Relaxed structures: Pm-3m NiAl(110) on Pm-3m SrTiO3(110)

2 cells of NiAl(110) on 1 of SrTiO3(110), with [1-10] along [001]; the film is strained by −3.4% and −3.4% in the plane and +2.0% along its normal. The learned potential PET-MAD placed the film on the substrate, for up to three pairs of terminations. DFT then relaxed up to 6 Å on each side of the interface, with the rest of the substrate held and the rest of the film rigid, and the same atoms of each slab alone.

The interface (12 Al, 12 Ni, 21 O, 7 Sr and 7 Ti atoms), relaxed in r2SCAN+rVV10:
59
Lattice="3.902 0 0 0 5.5182 0 0 0 44.8" pbc="T T F"
O 1.954 4.438 6.702
O 0.002 2.602 7.608
Ti 1.952 3.034 7.731
Sr 0.001 0.075 7.784
O 1.952 1.203 9.021
O 1.95 3.964 9.281
Ti 1.953 0.065 10.508
O 0 5.502 10.516
Sr 0.001 2.793 10.554
O 1.951 1.38 11.901
O 1.951 4.139 11.901
Sr 0 0 13.28
O 0 2.759 13.28
Ti 1.951 2.759 13.28
O 1.951 1.38 14.66
O 1.951 4.139 14.66
O 0 0 16.04
Ti 1.951 0 16.04
Sr 0 2.759 16.04
O 1.951 1.38 17.419
O 1.951 4.139 17.419
Sr 0 0 18.799
O 0 2.759 18.799
Ti 1.951 2.759 18.799
O 1.951 4.19 20.128
O 1.951 1.431 20.291
Sr 3.901 2.764 21.476
Ti 1.952 0.012 21.567
O 0 5.485 21.583
O 1.95 3.865 22.742
O 1.952 1.054 23.203
O 0.001 2.58 24.236
Ti 1.945 2.799 24.172
Sr 3.901 5.465 24.43
O 1.952 4.183 25.42
Al 1.951 4.187 27.229
Al 1.951 1.409 27.673
Ni 0 0.032 27.867
Ni 0 2.807 27.861
Ni 1.951 0.032 29.781
Al 0 1.425 29.803
Ni 1.951 2.815 29.762
Al 0 4.18 29.781
Ni 0 0.044 31.821
Al 1.951 1.425 31.833
Ni 0 2.803 31.826
Al 1.951 4.182 31.84
Ni 1.951 0.045 33.916
Al 0 1.424 33.907
Ni 1.951 2.804 33.916
Al 0 4.184 33.907
Ni 0 0.044 35.928
Ni 0 2.804 35.928
Al 1.951 1.425 35.969
Al 1.951 4.184 35.969
Ni 1.949 0.045 37.928
Ni 1.949 2.804 37.928
Al 3.9 1.426 38.12
Al 3.9 4.185 38.12

The strained slab of Pm-3m NiAl(110) alone (12 Al and 12 Ni atoms), relaxed in r2SCAN+rVV10:
24
Lattice="3.902 0 0 0 5.5182 0 0 0 24" pbc="T T F"
Al 1.95 1.438 6.697
Al 1.95 4.197 6.697
Ni 3.901 0.059 6.963
Ni 3.901 2.818 6.963
Ni 1.95 0.059 8.902
Al 3.901 1.438 8.899
Ni 1.95 2.818 8.902
Al 3.901 4.197 8.899
Ni 3.901 0.059 10.939
Ni 3.901 2.818 10.939
Al 1.95 1.438 10.959
Al 1.95 4.197 10.959
Ni 1.951 0.059 13.029
Al 3.901 1.438 13.021
Ni 1.951 2.818 13.029
Al 3.901 4.197 13.021
Ni 3.901 0.058 15.042
Ni 3.901 2.817 15.042
Al 1.95 1.438 15.083
Al 1.95 4.197 15.083
Ni 1.949 0.059 17.041
Ni 1.949 2.818 17.041
Al 3.9 1.439 17.233
Al 3.9 4.199 17.233
